Relaxed structures: Pm-3m CoAl(110) on Fddd TiSi2(010)

11 cells of CoAl(110) on 6 of TiSi2(010), with [2-21] along [30-1]; the film is strained by +1.5% and −2.7% in the plane and +0.4% along its normal. The learned potential PET-MAD placed the film on the substrate, for up to three pairs of terminations. DFT then relaxed up to 6 Å on each side of the interface, with the rest of the substrate held and the rest of the film rigid, and the same atoms of each slab alone.

The interface (66 Al, 66 Co, 72 Si and 36 Ti atoms), relaxed in r2SCAN+rVV10:
240
Lattice="7.1659 4.2541 0 -7.1659 12.7622 0 0 0 38.4" pbc="T T F"
Si 1.184 6.37 7.682
Si 5.962 6.369 7.682
Si -1.204 10.623 7.682
Si 3.573 10.623 7.682
Si -3.593 14.878 7.682
Si 1.184 14.878 7.682
Ti -2.383 4.252 8.216
Ti 2.394 4.252 8.216
Ti -4.772 8.506 8.216
Ti 0.005 8.506 8.216
Ti -7.161 12.76 8.216
Ti -2.383 12.76 8.216
Si 1.194 2.13 8.958
Si -1.194 6.384 8.958
Si 3.583 6.384 8.958
Si -3.583 10.638 8.958
Si 1.194 10.638 8.958
Si -1.194 14.892 8.958
Si 0.002 4.255 9.361
Si 4.779 4.255 9.361
Si -2.387 8.509 9.361
Si 2.391 8.509 9.361
Si -4.775 12.763 9.361
Si 0.002 12.763 9.361
Ti 3.581 2.128 10.289
Ti 1.192 6.383 10.289
Ti 5.969 6.383 10.289
Ti -1.197 10.636 10.289
Ti 3.581 10.636 10.289
Ti 1.192 14.891 10.289
Si -0.001 0.001 10.972
Si -2.389 4.255 10.972
Si 2.388 4.255 10.972
Si -4.778 8.509 10.972
Si -0.001 8.509 10.972
Si -2.389 12.764 10.972
Si 1.191 2.126 11.529
Si -1.198 6.38 11.529
Si 3.579 6.38 11.529
Si -3.587 10.634 11.529
Si 1.191 10.634 11.529
Si -1.198 14.888 11.529
Ti 0 4.255 12.262
Ti 4.778 4.255 12.262
Ti -2.388 8.509 12.262
Ti 2.389 8.509 12.262
Ti -4.777 12.763 12.262
Ti 0 12.763 12.262
Si -1.194 2.127 12.987
Si 3.583 2.127 12.987
Si -3.583 6.381 12.987
Si 1.194 6.381 12.987
Si -5.972 10.635 12.987
Si -1.194 10.635 12.987
Si 0 0 13.608
Si -2.389 4.254 13.608
Si 2.389 4.254 13.608
Si -4.777 8.508 13.608
Si 0 8.508 13.608
Si -2.389 12.762 13.608
Ti 1.193 2.121 14.319
Ti -3.583 10.643 14.318
Ti -1.195 6.382 14.359
Ti 3.581 6.383 14.372
Ti 1.195 10.634 14.371
Ti -1.195 14.89 14.351
Si 0.002 4.245 15.013
Si -2.392 8.52 15.011
Si 4.771 4.252 15.072
Si 2.388 8.509 15.069
Si -4.778 12.763 15.058
Si 0.006 12.765 15.072
Si 3.567 2.144 15.628
Si -3.574 6.395 15.643
Si 1.184 6.37 15.643
Si 5.968 6.356 15.635
Si -5.957 10.62 15.629
Si -1.191 10.664 15.637
Ti 0.021 8.532 16.373
Ti 4.756 8.487 16.371
Ti -2.391 12.799 16.365
Ti 0.002 16.983 16.364
Ti 2.375 4.264 16.469
Ti -4.765 8.501 16.473
Si 1.21 2.071 16.999
Si -3.601 10.698 16.994
Si -1.191 14.887 17.102
Si -1.194 6.381 17.168
Si 3.591 6.358 17.211
Si 1.183 10.663 17.206
Si -0.157 4.245 17.492
Si -2.231 8.515 17.485
Si 2.392 8.507 17.631
Si 4.782 4.237 17.77
Si -0.006 12.78 17.798
Si -4.781 12.765 17.854
Ti 3.433 2.255 18.349
Ti -5.818 10.509 18.348
Ti -1.034 1.985 18.434
Ti -3.462 6.324 18.441
Ti 1.071 6.44 18.441
Ti -1.363 10.773 18.435
Si 4.57 8.118 18.941
Si 0.236 8.919 18.945
Si -2.376 13.076 18.892
Si -0.026 16.694 18.89
Si 1.582 3.99 18.992
Si -3.956 8.78 18.992
Co -4.767 12.765 20.303
Co 5.623 3.569 20.608
Al -1.188 6.382 20.587
Co -0.827 13.446 20.59
Al -0.493 3.758 20.713
Al 3.456 4.524 20.699
Co 5 6.391 20.697
Al 2.721 7.197 20.73
Al -1.878 9.005 20.713
Al 2.072 9.822 20.736
Co -0.207 10.629 20.698
Al 1.341 12.496 20.701
Al 0.14 1.084 20.847
Co 1.808 2.75 20.762
Co 1.167 5.422 20.771
Co -3.54 7.344 20.771
Co -4.177 10.018 20.763
Co 0.456 8.024 20.865
Co 4.334 8.995 20.866
Al -2.509 11.681 20.852
Al -3.115 14.491 20.857
Al 0.745 15.293 20.857
Al 2.095 1.333 22.713
Al 5.33 4.867 22.698
Al -4.466 11.433 22.714
Al -0.535 12.155 22.696
Al -1.185 14.891 22.689
Co -0.196 2.36 22.778
Co 3.713 3.113 22.756
Al 1.446 4.072 22.765
Co -0.85 5.046 22.757
Co 3.073 5.815 22.764
Al -3.154 6.022 22.802
Al 0.782 6.744 22.802
Al 4.682 7.57 22.774
Co -1.522 7.72 22.758
Co 2.397 8.51 22.784
Al -3.817 8.694 22.765
Al 0.111 9.449 22.774
Co -2.174 10.405 22.779
Co 1.72 11.205 22.765
Co -6.746 12.402 22.77
Co -2.79 13.127 22.77
Co 1.083 13.908 22.756
Co 1.756 2.708 24.749
Co 5.652 3.487 24.736
Co 5.015 6.195 24.747
Co -4.126 10.058 24.749
Co -0.22 10.825 24.747
Co -4.768 12.764 24.734
Co -0.857 13.533 24.735
Al 0.118 0.976 24.762
Al -0.53 3.689 24.766
Al 3.388 4.452 24.76
Co 1.105 5.412 24.768
Al -1.186 6.383 24.763
Al 2.732 7.156 24.767
Co -3.477 7.353 24.769
Co 0.444 8.118 24.77
Co 4.351 8.902 24.77
Al -1.841 9.077 24.767
Al 2.063 9.864 24.767
Al -2.488 11.79 24.763
Al 1.407 12.568 24.761
Al -3.132 14.506 24.754
Al 0.761 15.277 24.754
Al 2.071 1.356 26.764
Co -0.208 2.322 26.752
Co 3.701 3.096 26.752
Al 1.42 4.063 26.764
Al 5.329 4.836 26.764
Co -0.859 5.029 26.752
Co 3.049 5.803 26.752
Al -3.14 5.997 26.764
Al 0.769 6.77 26.764
Al 4.677 7.543 26.764
Co -1.511 7.737 26.752
Co 2.398 8.51 26.752
Al -3.792 8.704 26.764
Al 0.117 9.477 26.764
Co -2.162 10.444 26.752
Co 1.746 11.217 26.752
Al -4.443 11.411 26.764
Al -0.534 12.184 26.764
Co -6.722 12.377 26.752
Co -2.814 13.151 26.752
Co 1.095 13.924 26.752
Al -1.186 14.891 26.764
Co 1.747 2.709 28.718
Co 5.655 3.482 28.718
Co 1.095 5.416 28.718
Co 5.004 6.189 28.718
Co -3.465 7.35 28.718
Co 0.444 8.123 28.718
Co 4.353 8.896 28.718
Co -4.116 10.057 28.718
Co -0.208 10.83 28.718
Co -4.768 12.764 28.718
Co -0.859 13.537 28.718
Al 0.118 0.969 28.759
Al -0.534 3.676 28.759
Al 3.375 4.45 28.759
Al -1.185 6.383 28.759
Al 2.723 7.157 28.759
Al -1.837 9.091 28.759
Al 2.072 9.864 28.759
Al -2.488 11.798 28.759
Al 1.42 12.571 28.759
Al -3.14 14.505 28.759
Al 0.769 15.278 28.759
Co -0.206 2.322 30.656
Co 3.702 3.096 30.656
Co -0.858 5.029 30.656
Co 3.051 5.803 30.656
Co -1.509 7.737 30.656
Co 2.4 8.51 30.656
Co -2.16 10.444 30.656
Co 1.748 11.217 30.656
Co -6.72 12.377 30.656
Co -2.812 13.151 30.656
Co 1.097 13.924 30.656
Al 2.073 1.358 30.826
Al 1.422 4.065 30.826
Al 5.33 4.838 30.826
Al -3.138 5.998 30.826
Al 0.77 6.772 30.826
Al 4.679 7.545 30.826
Al -3.79 8.706 30.826
Al 0.119 9.479 30.826
Al -4.441 11.413 30.826
Al -0.533 12.186 30.826
Al -1.184 14.893 30.826

The strained slab of Pm-3m CoAl(110) alone (66 Al and 66 Co atoms), relaxed in r2SCAN+rVV10:
132
Lattice="7.1659 4.2541 0 -7.1659 12.7622 0 0 0 24" pbc="T T F"
Al 0.119 0.968 6.887
Al -0.532 3.675 6.887
Al 3.377 4.449 6.887
Al -1.183 6.383 6.887
Al 2.725 7.156 6.887
Al -1.835 9.09 6.887
Al 2.074 9.863 6.887
Al -2.486 11.797 6.887
Al 1.422 12.57 6.887
Al -3.138 14.504 6.887
Al 0.771 15.277 6.887
Co 1.748 2.708 7.083
Co 5.657 3.482 7.083
Co 1.097 5.415 7.083
Co 5.005 6.189 7.083
Co -3.463 7.349 7.083
Co 0.445 8.123 7.083
Co 4.354 8.896 7.083
Co -4.115 10.056 7.083
Co -0.206 10.83 7.083
Co -4.766 12.764 7.083
Co -0.858 13.537 7.083
Al 2.074 1.355 8.986
Co -0.206 2.321 9.013
Co 3.702 3.095 9.013
Al 1.422 4.062 8.986
Al 5.331 4.835 8.986
Co -0.858 5.029 9.013
Co 3.051 5.802 9.013
Al -3.138 5.995 8.986
Al 0.771 6.769 8.986
Al 4.679 7.543 8.986
Co -1.509 7.736 9.013
Co 2.399 8.509 9.013
Al -3.789 8.703 8.986
Al 0.119 9.476 8.986
Co -2.161 10.443 9.013
Co 1.748 11.216 9.013
Al -4.441 11.41 8.986
Al -0.532 12.183 8.986
Co -6.721 12.377 9.013
Co -2.812 13.15 9.013
Co 1.097 13.924 9.013
Al -1.184 14.89 8.986
Al 0.119 0.968 10.987
Co 1.748 2.708 11.001
Co 5.656 3.482 11.001
Al -0.532 3.675 10.987
Al 3.376 4.449 10.987
Co 1.096 5.415 11.001
Co 5.005 6.189 11.001
Al -1.184 6.382 10.987
Al 2.725 7.156 10.987
Co -3.464 7.349 11.001
Co 0.445 8.123 11.001
Co 4.354 8.896 11.001
Al -1.835 9.089 10.987
Al 2.073 9.863 10.987
Co -4.115 10.056 11.001
Co -0.207 10.83 11.001
Al -2.487 11.796 10.987
Al 1.422 12.57 10.987
Co -4.767 12.763 11.001
Co -0.858 13.537 11.001
Al -3.138 14.504 10.987
Al 0.77 15.277 10.987
Al 2.073 1.355 13
Co -0.206 2.321 12.988
Co 3.702 3.095 12.988
Al 1.421 4.062 13
Al 5.33 4.835 13
Co -0.858 5.028 12.988
Co 3.051 5.802 12.988
Al -3.139 5.996 13
Al 0.77 6.769 13
Al 4.679 7.543 13
Co -1.509 7.736 12.988
Co 2.399 8.509 12.988
Al -3.79 8.703 13
Al 0.119 9.476 13
Co -2.161 10.443 12.988
Co 1.748 11.216 12.988
Al -4.441 11.41 13
Al -0.533 12.183 13
Co -6.721 12.376 12.988
Co -2.812 13.15 12.988
Co 1.097 13.923 12.988
Al -1.184 14.89 13
Al 0.119 0.968 14.995
Co 1.748 2.708 14.954
Co 5.657 3.481 14.954
Al -0.533 3.675 14.995
Al 3.376 4.449 14.995
Co 1.097 5.415 14.954
Co 5.005 6.188 14.954
Al -1.184 6.383 14.995
Al 2.725 7.156 14.995
Co -3.463 7.349 14.954
Co 0.445 8.122 14.954
Co 4.354 8.896 14.954
Al -1.835 9.09 14.995
Al 2.073 9.863 14.995
Co -4.115 10.056 14.954
Co -0.206 10.829 14.954
Al -2.487 11.797 14.995
Al 1.422 12.57 14.995
Co -4.766 12.763 14.954
Co -0.858 13.536 14.954
Al -3.138 14.504 14.995
Al 0.77 15.277 14.995
Co -0.205 2.321 16.892
Co 3.704 3.095 16.892
Co -0.856 5.029 16.892
Co 3.052 5.802 16.892
Co -1.508 7.736 16.892
Co 2.401 8.509 16.892
Co -2.159 10.443 16.892
Co 1.75 11.216 16.892
Co -6.719 12.376 16.892
Co -2.811 13.15 16.892
Co 1.098 13.923 16.892
Al 2.075 1.357 17.061
Al 1.423 4.064 17.061
Al 5.332 4.837 17.061
Al -3.137 5.998 17.061
Al 0.772 6.771 17.061
Al 4.68 7.545 17.061
Al -3.788 8.705 17.061
Al 0.12 9.478 17.061
Al -4.44 11.412 17.061
Al -0.531 12.185 17.061
Al -1.183 14.893 17.061
